Relaxed surfaces of NbZn2Al (P42/mmc)

Miller indices refer to the conventional cell with roughly a = 3.9 Å, c = 7.8 Å. A slab's termination, or an adsorbate's site, needn't be the most stable one. Unless it was free, the lattice is the bulk crystal's, which may come from another functional.

A (111) slab (6 Al, 6 Nb and 12 Zn atoms), relaxed in RPBE with the first 12 atoms held:
24
Lattice="5.6503 0 0 2.8252 8.3918 0 0 0 22.0957" pbc="T T F"
Nb 2.825 0.909 9.385
Zn 5.65 0.909 9.385
Zn 4.238 6.965 10.05
Al 7.063 6.965 10.05
Nb 2.825 4.629 10.715
Zn 5.65 4.629 10.715
Al 1.413 2.294 11.38
Zn 4.238 2.294 11.38
Nb 2.825 8.35 12.045
Zn 5.65 8.35 12.045
Al 4.238 6.014 12.71
Zn 7.063 6.014 12.71
Al 4.24 7.83 7.513
Zn 7.073 7.851 7.454
Zn 2.829 5.553 7.862
Nb 5.65 5.575 8.2
Zn 1.406 3.191 8.514
Al 4.241 3.194 8.519
Nb 5.641 3.674 13.252
Zn 2.823 3.719 13.558
Zn 1.452 1.445 14.148
Al 4.205 1.425 14.157
Nb 5.665 7.432 14.536
Zn 2.844 7.569 14.773

A (111) slab (6 Al, 6 Nb and 12 Zn atoms), relaxed in RPBE with the first 12 atoms held:
24
Lattice="5.6503 0 0 2.8252 8.3918 0 0 0 22.0957" pbc="T T F"
Zn 7.073 7.851 6.204
Al 4.24 7.83 6.263
Zn 2.829 5.553 6.612
Nb 5.65 5.575 6.95
Zn 1.406 3.191 7.264
Al 4.241 3.194 7.269
Nb 2.825 0.909 8.135
Zn 5.65 0.909 8.135
Zn 4.238 6.965 8.8
Al 7.063 6.965 8.8
Nb 2.825 4.629 9.465
Zn 5.65 4.629 9.465
Al 1.416 2.295 10.09
Zn 4.22 2.298 10.09
Nb 2.828 8.342 10.751
Zn 5.657 8.375 10.774
Al 4.211 5.978 11.53
Zn 7.105 5.962 11.564
Nb 5.641 3.645 11.984
Zn 2.823 3.676 12.302
Zn 1.447 1.43 12.868
Al 4.209 1.41 12.879
Nb 5.661 7.444 13.286
Zn 2.84 7.581 13.514

A (111) slab (6 Al, 6 Nb and 12 Zn atoms), relaxed in RPBE with the first 12 atoms held:
24
Lattice="5.6503 0 0 2.8252 8.3918 0 0 0 22.0957" pbc="T T F"
Zn 2.844 7.569 6.073
Nb 5.665 7.432 6.309
Zn 1.452 1.445 6.698
Al 4.205 1.425 6.689
Zn 2.823 3.719 7.288
Nb 5.641 3.674 7.594
Al 4.238 6.014 8.135
Zn 7.063 6.014 8.135
Nb 2.825 8.35 8.8
Zn 5.65 8.35 8.8
Al 1.413 2.294 9.465
Zn 4.238 2.294 9.465
Nb 2.829 4.636 10.118
Zn 5.642 4.598 10.151
Zn 4.214 6.968 10.754
Al 7.092 6.97 10.766
Nb 2.83 0.903 11.394
Zn 5.649 0.958 11.682
Zn 1.423 3.205 12.302
Al 4.227 3.211 12.301
Nb 5.653 5.581 12.624
Zn 2.828 5.554 12.989
Al 4.263 7.806 13.319
Zn 7.055 7.818 13.387

A (111) slab with CO added as an adsorbate (6 Al, 1 C, 6 Nb, 1 O and 12 Zn atoms), relaxed in RPBE with the first 12 atoms held:
26
Lattice="5.6503 0 0 2.8252 8.3918 0 0 0 22.0957" pbc="T T F"
Zn 7.073 7.851 6.204
Al 4.24 7.83 6.263
Zn 2.829 5.553 6.612
Nb 5.65 5.575 6.95
Zn 1.406 3.191 7.264
Al 4.241 3.194 7.269
Nb 2.825 0.909 8.135
Zn 5.65 0.909 8.135
Zn 4.238 6.965 8.8
Al 7.063 6.965 8.8
Nb 2.825 4.629 9.465
Zn 5.65 4.629 9.465
Al 1.423 2.298 10.094
Zn 4.217 2.293 10.095
Nb 2.823 8.373 10.764
Zn 5.658 8.368 10.794
Al 4.194 6 11.458
Zn 7.128 5.995 11.459
Nb 5.64 3.716 12.056
Zn 2.815 3.658 12.288
Zn 1.472 1.427 12.922
Al 4.187 1.408 12.926
Nb 5.68 7.296 13.333
Zn 2.876 7.649 13.514
C 5.754 4.823 13.781
O 5.795 5.588 14.751

A (111) slab with CO added as an adsorbate (6 Al, 1 C, 6 Nb, 1 O and 12 Zn atoms), relaxed in RPBE with the first 12 atoms held:
26
Lattice="5.6503 0 0 2.8252 8.3918 0 0 0 22.0957" pbc="T T F"
Zn 2.844 7.569 6.073
Nb 5.665 7.432 6.309
Zn 1.452 1.445 6.698
Al 4.205 1.425 6.689
Zn 2.823 3.719 7.288
Nb 5.641 3.674 7.594
Al 4.238 6.014 8.135
Zn 7.063 6.014 8.135
Nb 2.825 8.35 8.8
Zn 5.65 8.35 8.8
Al 1.413 2.294 9.465
Zn 4.238 2.294 9.465
Nb 2.825 4.647 10.146
Zn 5.639 4.583 10.144
Zn 4.208 6.988 10.743
Al 7.089 6.981 10.756
Nb 2.825 0.907 11.396
Zn 5.646 0.959 11.685
Zn 1.425 3.19 12.293
Al 4.213 3.194 12.293
Nb 5.637 5.554 12.658
Zn 2.814 5.601 12.975
Al 4.278 7.825 13.327
Zn 7.02 7.84 13.388
C 5.776 4.752 14.595
O 5.834 4.333 15.684
